Relaxed structures from a DFT study of the bcc Ta(110) / C11b MoSi2(110) junction

They can include metastable forms and reference structures, such as a clean host or a free molecule. Learned potentials proposed many of the starting structures, and made any amorphous part.

The stack (15 Mo, 30 Si and 35 Ta atoms), relaxed in r2SCAN under constraints:
80
Lattice="4.6009 0 0 -2.3004 11.647 0 0 0 34" pbc="T T F"
Ta 2.3 0 6.5
Ta 0 1.664 6.5
Ta 2.3 3.328 6.5
Ta 0 4.992 6.5
Ta 2.3 6.655 6.5
Ta 0 8.319 6.5
Ta 2.3 9.983 6.5
Ta 0 0 8.846
Ta 2.3 1.664 8.846
Ta 0 3.328 8.846
Ta 2.3 4.992 8.846
Ta 0 6.655 8.846
Ta 2.3 8.319 8.846
Ta 0 9.983 8.846
Ta 0.002 1.667 11.174
Ta 2.306 3.335 11.182
Ta 0.004 4.993 11.185
Ta 2.3 6.655 11.194
Ta -0.004 8.318 11.185
Ta 2.295 9.976 11.182
Ta -0.002 11.644 11.174
Ta 2.297 1.676 13.493
Ta -0.015 3.329 13.493
Ta 2.283 4.999 13.534
Ta 0 6.655 13.506
Ta 2.318 8.311 13.534
Ta 0.015 9.981 13.493
Ta -2.297 11.635 13.493
Ta 2.336 0.003 15.81
Ta -0.034 1.66 15.81
Ta 2.222 3.256 15.892
Ta -0.081 4.972 15.891
Ta 2.3 6.656 15.926
Ta 0.08 8.339 15.891
Ta 2.379 10.055 15.891
Si 3.607 3.454 18.119
Si 0.994 9.862 18.119
Mo 3.45 0.834 18.228
Si 1.194 2.129 18.174
Si -1.071 6.019 18.192
Si 1.072 7.297 18.193
Si -1.196 11.187 18.174
Mo 1.208 4.72 18.284
Mo -1.208 8.596 18.283
Mo 1.15 0.834 20.439
Si 3.472 2.128 20.435
Si 1.128 11.188 20.435
Si 1.17 3.428 20.458
Mo 3.471 4.714 20.466
Si 1.146 6.009 20.469
Si -1.146 7.307 20.468
Mo 1.13 8.602 20.466
Si -1.17 9.888 20.457
Mo 3.45 0.835 22.718
Si 1.15 2.114 22.708
Si 3.452 3.433 22.712
Mo 1.152 4.714 22.728
Si -1.151 5.997 22.714
Si 1.15 7.32 22.714
Mo -1.152 8.602 22.728
Si 1.149 9.884 22.712
Si -1.151 11.202 22.708
Mo 1.15 0.835 24.977
Si 3.45 2.113 24.977
Si 1.15 3.438 24.977
Mo 3.45 4.717 24.977
Si 1.15 5.996 24.977
Si -1.15 7.321 24.977
Mo 1.15 8.599 24.977
Si -1.15 9.878 24.977
Si 1.15 11.203 24.977
Mo 3.45 0.835 27.239
Si 1.15 2.113 27.239
Si 3.45 3.438 27.239
Mo 1.15 4.717 27.239
Si -1.15 5.996 27.239
Si 1.15 7.321 27.239
Mo -1.15 8.599 27.239
Si 1.15 9.878 27.239
Si -1.15 11.203 27.239

The stack (15 Mo, 30 Si and 35 Ta atoms), relaxed in r2SCAN under constraints:
80
Lattice="4.6009 0 0 -2.3004 11.647 0 0 0 34" pbc="T T F"
Ta 2.3 0 6.5
Ta 0 1.664 6.5
Ta 2.3 3.328 6.5
Ta 0 4.992 6.5
Ta 2.3 6.655 6.5
Ta 0 8.319 6.5
Ta 2.3 9.983 6.5
Ta 0 0 8.846
Ta 2.3 1.664 8.846
Ta 0 3.328 8.846
Ta 2.3 4.992 8.846
Ta 0 6.655 8.846
Ta 2.3 8.319 8.846
Ta 0 9.983 8.846
Ta 0.002 1.664 11.174
Ta 2.3 3.329 11.174
Ta -0.003 4.997 11.184
Ta 2.299 6.659 11.185
Ta 0 8.319 11.195
Ta 2.303 9.981 11.184
Ta 0.004 11.643 11.182
Ta 4.584 0 13.491
Ta 2.294 1.653 13.494
Ta 0.003 3.343 13.498
Ta 2.317 4.996 13.494
Ta 0.02 6.666 13.537
Ta 2.302 8.321 13.507
Ta -0.017 9.976 13.534
Ta -0.044 1.663 15.807
Ta 2.326 3.324 15.816
Ta 2.219 0.073 15.885
Ta 0.076 4.923 15.896
Ta 2.387 6.637 15.895
Ta 0.008 8.33 15.928
Ta 2.226 10.012 15.892
Si 3.301 5.155 18.124
Si 1.309 11.567 18.12
Si 1.209 1.25 18.167
Mo 3.461 2.539 18.23
Si 1.118 3.84 18.183
Si -1.234 7.72 18.189
Si 1.224 9.001 18.199
Mo 1.096 6.426 18.289
Mo -1.089 10.301 18.281
Si 3.478 1.245 20.436
Mo 1.157 2.538 20.442
Si 3.435 3.833 20.438
Si 1.138 5.133 20.462
Mo -1.166 6.42 20.471
Si 1.158 7.713 20.472
Si -1.15 9.011 20.468
Mo 1.176 10.307 20.467
Si -1.124 11.593 20.458
Si 1.157 1.259 22.711
Mo 3.457 2.538 22.722
Si 1.156 3.817 22.712
Si 3.456 5.136 22.716
Mo 1.154 6.418 22.732
Si -1.144 7.701 22.718
Si 1.156 9.024 22.718
Mo -1.142 10.306 22.731
Si 1.157 11.588 22.716
Si 3.456 1.259 24.982
Mo 1.156 2.538 24.982
Si 3.456 3.817 24.982
Si 1.156 5.142 24.982
Mo -1.144 6.42 24.982
Si 1.156 7.699 24.982
Si -1.144 9.024 24.982
Mo 1.156 10.303 24.982
Si -1.144 11.581 24.982
Si 1.156 1.259 27.244
Mo 3.456 2.538 27.244
Si 1.156 3.817 27.244
Si 3.456 5.142 27.244
Mo 1.156 6.42 27.244
Si -1.144 7.699 27.244
Si 1.156 9.024 27.244
Mo -1.144 10.303 27.244
Si 1.156 11.581 27.244

One of the parted halves (35 Ta atoms), relaxed in r2SCAN with the first 14 atoms held:
35
Lattice="4.6009 0 0 -2.3004 11.647 0 0 0 34" pbc="T T F"
Ta 2.3 0 6.5
Ta 0 1.664 6.5
Ta 2.3 3.328 6.5
Ta 0 4.992 6.5
Ta 2.3 6.655 6.5
Ta 0 8.319 6.5
Ta 2.3 9.983 6.5
Ta 0 0 8.846
Ta 2.3 1.664 8.846
Ta 0 3.328 8.846
Ta 2.3 4.992 8.846
Ta 0 6.655 8.846
Ta 2.3 8.319 8.846
Ta 0 9.983 8.846
Ta 2.299 0 11.173
Ta -0.002 1.663 11.174
Ta 2.299 3.327 11.173
Ta -0.001 4.992 11.173
Ta 2.3 6.656 11.173
Ta 0 8.319 11.174
Ta 2.3 9.983 11.174
Ta 4.6 0 13.519
Ta 2.298 1.664 13.519
Ta -0.004 3.328 13.519
Ta 2.298 4.991 13.519
Ta 0 6.655 13.519
Ta 2.302 8.319 13.519
Ta 0.001 9.983 13.518
Ta 2.3 0 15.762
Ta -0.005 1.664 15.761
Ta 2.295 3.328 15.762
Ta -0.004 4.992 15.761
Ta 2.301 6.655 15.762
Ta 0.002 8.32 15.761
Ta 2.303 9.983 15.762

One of the parted halves (15 Mo and 30 Si atoms), relaxed in r2SCAN with the first 18 atoms held:
45
Lattice="4.6009 0 0 -2.3004 11.647 0 0 0 34" pbc="T T F"
Mo 1.15 0.835 24.977
Si 3.45 2.113 24.977
Si 1.15 3.438 24.977
Mo 3.45 4.717 24.977
Si 1.15 5.996 24.977
Si -1.15 7.321 24.977
Mo 1.15 8.599 24.977
Si -1.15 9.878 24.977
Si 1.15 11.203 24.977
Mo 3.45 0.835 27.239
Si 1.15 2.113 27.239
Si 3.45 3.438 27.239
Mo 1.15 4.717 27.239
Si -1.15 5.996 27.239
Si 1.15 7.321 27.239
Mo -1.15 8.599 27.239
Si 1.15 9.878 27.239
Si -1.15 11.203 27.239
Si 1.147 2.086 18.196
Si 3.456 3.467 18.196
Si -1.156 5.967 18.196
Si 1.156 7.349 18.195
Si 1.145 9.85 18.196
Si -1.142 11.231 18.196
Mo 3.453 0.834 18.284
Mo 1.15 4.717 18.284
Mo -1.15 8.599 18.285
Si 3.451 2.11 20.432
Si 1.151 3.442 20.433
Si 1.15 5.992 20.432
Si -1.15 7.324 20.433
Si -1.15 9.874 20.432
Si 1.151 11.207 20.432
Mo 1.151 0.835 20.48
Mo 3.451 4.717 20.48
Mo 1.15 8.599 20.479
Mo 3.451 0.835 22.726
Si 1.151 2.12 22.712
Si 3.451 3.432 22.712
Mo 1.151 4.717 22.726
Si -1.15 6.003 22.712
Si 1.15 7.314 22.712
Mo -1.15 8.599 22.726
Si 1.15 9.885 22.712
Si -1.15 11.196 22.712
